Relaxed structures from a DFT study of SiH2N(CH3)2 adsorbed on Ni-terminated δ-Ni2Si(100) (axes b < a < c)

They can include metastable forms and reference structures, such as a clean host or a free molecule. Learned potentials proposed many of the starting structures, and made any amorphous part.

A slab (C2H8NNi48Si25), relaxed in rev-vdW-DF2 with the first 32 atoms held:
84
Lattice="10.2355 0 0 -0.551 10.2207 0 0 0 25" pbc="T T F"
Ni 0.311 1.679 6
Ni 7.85 4.234 6
Ni 5.154 6.789 6
Ni 2.457 9.344 6
Ni 4.737 0.949 6.646
Ni 2.041 3.504 6.646
Ni 9.58 6.059 6.646
Ni 6.883 8.614 6.646
Si 9.008 0.055 6.872
Si 6.311 2.61 6.872
Si 3.615 5.165 6.872
Si 0.918 7.72 6.872
Si 2.542 1.332 7.232
Si -0.155 3.887 7.232
Si 7.384 6.443 7.232
Si 4.687 8.998 7.232
Ni 8.507 2.226 7.459
Ni 5.81 4.782 7.459
Ni 3.114 7.337 7.459
Ni 0.417 9.892 7.459
Ni 6.777 0.401 8.104
Ni 4.081 2.956 8.104
Ni 1.384 5.511 8.104
Ni 8.923 8.067 8.104
Ni 0.762 2.154 8.508
Ni 8.3 4.709 8.508
Ni 5.604 7.264 8.508
Ni 2.907 9.819 8.508
Ni 9.268 0.329 9.154
Ni 6.571 2.884 9.154
Ni 3.874 5.439 9.154
Ni 1.178 7.994 9.154
Si 4.996 1.221 9.305
Si 2.294 3.784 9.344
Si 9.84 6.334 9.349
Si 7.149 8.882 9.344
Si 8.737 2.463 9.783
Si 6.034 5.024 9.783
Si 3.34 7.57 9.789
Si 0.638 10.13 9.789
Ni 2.778 1.58 9.908
Ni 0.081 4.135 9.933
Ni 7.619 6.691 9.933
Ni 4.922 9.247 9.908
Ni 1.804 5.958 10.542
Ni 9.347 8.51 10.542
Ni 7.216 0.813 10.568
Ni 4.468 3.416 10.568
Ni 0.342 1.719 11.045
Ni 7.891 4.277 11.037
Ni 5.192 6.822 11.045
Ni 2.469 9.357 11.05
Ni 4.691 0.899 11.539
Ni 2.037 3.488 11.584
Ni 9.562 6.041 11.577
Ni 6.867 8.61 11.584
Si 6.293 2.59 11.933
Si 2.482 1.322 12.2
Ni 8.494 2.197 12.242
Ni 5.782 4.767 12.242
Ni 3.087 7.296 12.244
Si 4.681 8.938 12.2
Ni 0.378 9.863 12.244
Si -0.167 3.872 12.261
Si 3.541 5.085 12.314
Si 7.37 6.43 12.261
Si 0.853 7.652 12.287
Si 8.381 10.197 12.314
Ni 1.338 5.477 12.909
Ni 8.891 8.019 12.909
Ni 6.692 0.401 12.966
Ni 4.085 2.871 12.966
Si 4.854 1.072 14.021
H 6.465 0.866 14.485
H 4.561 2.67 14.485
N 4.011 0.182 15.218
H 3.261 8.288 15.261
H 1.361 10.085 15.261
H 2.429 1.571 15.366
H 4.935 8.9 15.367
C 2.679 0.547 15.677
C 3.899 9.092 15.678
H 2.63 0.492 16.779
H 3.846 9.041 16.779

A slab (C2H8NNi48Si25), relaxed in rev-vdW-DF2 with the first 32 atoms held:
84
Lattice="10.2355 0 0 -0.551 10.2207 0 0 0 25" pbc="T T F"
Ni 0.311 1.679 6
Ni 7.85 4.234 6
Ni 5.154 6.789 6
Ni 2.457 9.344 6
Ni 4.737 0.949 6.646
Ni 2.041 3.504 6.646
Ni 9.58 6.059 6.646
Ni 6.883 8.614 6.646
Si 9.008 0.055 6.872
Si 6.311 2.61 6.872
Si 3.615 5.165 6.872
Si 0.918 7.72 6.872
Si 2.542 1.332 7.232
Si -0.155 3.887 7.232
Si 7.384 6.443 7.232
Si 4.687 8.998 7.232
Ni 8.507 2.226 7.459
Ni 5.81 4.782 7.459
Ni 3.114 7.337 7.459
Ni 0.417 9.892 7.459
Ni 6.777 0.401 8.104
Ni 4.081 2.956 8.104
Ni 1.384 5.511 8.104
Ni 8.923 8.067 8.104
Ni 0.762 2.154 8.508
Ni 8.3 4.709 8.508
Ni 5.604 7.264 8.508
Ni 2.907 9.819 8.508
Ni 9.268 0.329 9.154
Ni 6.571 2.884 9.154
Ni 3.874 5.439 9.154
Ni 1.178 7.994 9.154
Si 4.99 1.226 9.342
Si 2.301 3.779 9.35
Si 9.845 6.328 9.343
Si 7.141 8.888 9.33
Si 8.734 2.47 9.776
Si 6.036 5.019 9.786
Si 3.335 7.576 9.789
Si 0.647 10.128 9.783
Ni 2.777 1.581 9.933
Ni 0.082 4.138 9.934
Ni 7.619 6.697 9.912
Ni 4.924 9.242 9.922
Ni 4.501 3.403 10.539
Ni 1.809 5.955 10.543
Ni 7.164 0.848 10.563
Ni 9.354 8.483 10.572
Ni 0.361 1.724 11.033
Ni 7.893 4.281 11.031
Ni 5.171 6.808 11.045
Ni 2.491 9.389 11.041
Ni 4.731 0.933 11.582
Ni 2.026 3.49 11.579
Ni 9.571 6.06 11.583
Ni 6.828 8.573 11.584
Si 8.989 0.034 11.952
Ni 8.481 2.225 12.197
Ni 5.783 4.744 12.237
Si 7.384 6.372 12.199
Ni 3.077 7.314 12.238
Si 4.63 8.997 12.226
Ni 0.407 9.865 12.236
Si 2.531 1.321 12.264
Si 6.237 2.537 12.289
Si -0.164 3.881 12.263
Si 3.553 5.103 12.295
Si 0.845 7.647 12.321
Ni 4.038 2.925 12.906
Ni 1.357 5.469 12.913
Ni 6.794 0.368 12.972
Ni 8.841 8.069 12.975
Si 6.978 8.623 14.053
H 8.565 8.282 14.541
H 6.074 7.675 14.77
H 9.278 0.624 14.851
N 6.703 10.207 14.904
H 4.701 9.684 15.381
C 8.385 0.739 15.477
H 8.132 1.809 15.533
C 6.075 0.065 15.787
H 5.736 1.11 15.858
H 8.608 0.367 16.494
H 5.776 9.92 16.799

A slab (C2H8NNi48Si25), relaxed in rev-vdW-DF2 with the first 32 atoms held:
84
Lattice="10.2355 0 0 -0.551 10.2207 0 0 0 25" pbc="T T F"
Ni 0.311 1.679 6
Ni 7.85 4.234 6
Ni 5.154 6.789 6
Ni 2.457 9.344 6
Ni 4.737 0.949 6.646
Ni 2.041 3.504 6.646
Ni 9.58 6.059 6.646
Ni 6.883 8.614 6.646
Si 9.008 0.055 6.872
Si 6.311 2.61 6.872
Si 3.615 5.165 6.872
Si 0.918 7.72 6.872
Si 2.542 1.332 7.232
Si -0.155 3.887 7.232
Si 7.384 6.443 7.232
Si 4.687 8.998 7.232
Ni 8.507 2.226 7.459
Ni 5.81 4.782 7.459
Ni 3.114 7.337 7.459
Ni 0.417 9.892 7.459
Ni 6.777 0.401 8.104
Ni 4.081 2.956 8.104
Ni 1.384 5.511 8.104
Ni 8.923 8.067 8.104
Ni 0.762 2.154 8.508
Ni 8.3 4.709 8.508
Ni 5.604 7.264 8.508
Ni 2.907 9.819 8.508
Ni 9.268 0.329 9.154
Ni 6.571 2.884 9.154
Ni 3.874 5.439 9.154
Ni 1.178 7.994 9.154
Si 4.991 1.21 9.26
Si 2.29 3.79 9.345
Si 9.838 6.335 9.353
Si 7.153 8.881 9.357
Si 8.747 2.463 9.776
Si 6.033 5.033 9.78
Si 3.341 7.57 9.794
Si 0.64 10.13 9.793
Ni 2.774 1.588 9.881
Ni 0.08 4.14 9.94
Ni 7.62 6.694 9.945
Ni 4.926 9.233 9.903
Ni 1.803 5.963 10.544
Ni 9.348 8.509 10.544
Ni 7.22 0.8 10.566
Ni 4.455 3.429 10.582
Ni 0.357 1.726 11.043
Ni 7.891 4.283 11.03
Ni 5.197 6.823 11.057
Ni 2.479 9.364 11.064
Ni 4.709 0.912 11.462
Ni 2.042 3.482 11.589
Ni 9.567 6.046 11.585
Ni 6.852 8.618 11.606
Si 6.29 2.591 11.844
Si 2.524 1.308 12.168
Ni 8.502 2.205 12.221
Ni 3.098 7.296 12.244
Si 4.665 8.988 12.222
Ni 0.375 9.872 12.241
Si -0.162 3.879 12.269
Ni 5.795 4.763 12.267
Si 3.555 5.073 12.297
Si 7.373 6.434 12.273
Si 0.86 7.658 12.295
Si 8.37 10.205 12.313
Ni 1.354 5.477 12.907
Ni 8.894 8.029 12.911
Ni 6.676 0.454 12.981
Ni 4.115 2.838 12.983
Si 6.013 2.183 14.258
H 6.412 0.564 14.552
H 3.88 0.214 14.682
N 4.328 2.275 14.922
H 6.823 3.026 15.184
H 2.548 1.203 15.342
C 3.638 1.046 15.355
H 4.603 4.285 15.545
C 4.045 3.389 15.847
H 2.97 3.625 15.822
H 3.949 0.779 16.381
H 4.329 3.115 16.879

A slab (C2H8NNi48Si25), relaxed in rev-vdW-DF2 with the first 32 atoms held:
84
Lattice="10.2355 0 0 -0.551 10.2207 0 0 0 25" pbc="T T F"
Ni 0.311 1.679 6
Ni 7.85 4.234 6
Ni 5.154 6.789 6
Ni 2.457 9.344 6
Ni 4.737 0.949 6.646
Ni 2.041 3.504 6.646
Ni 9.58 6.059 6.646
Ni 6.883 8.614 6.646
Si 9.008 0.055 6.872
Si 6.311 2.61 6.872
Si 3.615 5.165 6.872
Si 0.918 7.72 6.872
Si 2.542 1.332 7.232
Si -0.155 3.887 7.232
Si 7.384 6.443 7.232
Si 4.687 8.998 7.232
Ni 8.507 2.226 7.459
Ni 5.81 4.782 7.459
Ni 3.114 7.337 7.459
Ni 0.417 9.892 7.459
Ni 6.777 0.401 8.104
Ni 4.081 2.956 8.104
Ni 1.384 5.511 8.104
Ni 8.923 8.067 8.104
Ni 0.762 2.154 8.508
Ni 8.3 4.709 8.508
Ni 5.604 7.264 8.508
Ni 2.907 9.819 8.508
Ni 9.268 0.329 9.154
Ni 6.571 2.884 9.154
Ni 3.874 5.439 9.154
Ni 1.178 7.994 9.154
Si 9.827 6.32 9.247
Si 4.998 1.223 9.354
Si 2.311 3.768 9.354
Si 7.133 8.898 9.355
Si 8.733 2.46 9.795
Si 6.031 5.021 9.795
Si 3.356 7.573 9.778
Si 0.64 10.147 9.778
Ni 2.78 1.584 9.943
Ni 0.084 4.125 9.899
Ni 7.608 6.694 9.899
Ni 4.926 9.249 9.943
Ni 7.197 0.85 10.545
Ni 4.506 3.399 10.545
Ni 1.843 5.902 10.567
Ni 9.288 8.546 10.567
Ni 2.509 9.399 11.024
Ni 0.358 1.718 11.055
Ni 7.872 4.257 11.066
Ni 5.19 6.837 11.055
Ni 9.551 6.028 11.444
Ni 4.728 0.938 11.588
Ni 2.011 3.509 11.604
Ni 6.891 8.584 11.605
Si 0.909 7.71 11.773
Ni 8.492 2.185 12.24
Si -0.182 3.884 12.218
Ni 5.77 4.765 12.24
Si 7.382 6.415 12.218
Ni 3.096 7.325 12.249
Ni 0.407 9.874 12.249
Si 2.532 1.327 12.271
Si 6.255 2.55 12.292
Si 3.527 5.102 12.317
Si 4.683 8.988 12.271
Si 8.399 10.185 12.317
Ni 6.746 0.369 12.91
Ni 4.051 2.924 12.91
Ni 1.275 5.564 12.972
Ni 8.983 7.96 12.972
Si 0.514 7.292 14.18
H 0.828 5.667 14.505
H 9.111 7.519 14.506
N 1.254 8.071 15.508
H 2.857 6.702 15.596
H 3.346 8.418 15.609
H -0.196 9.602 15.595
H 1.493 10.178 15.607
C 2.585 7.699 15.968
C 0.814 9.382 15.967
H 2.616 7.685 17.071
H 0.799 9.412 17.07
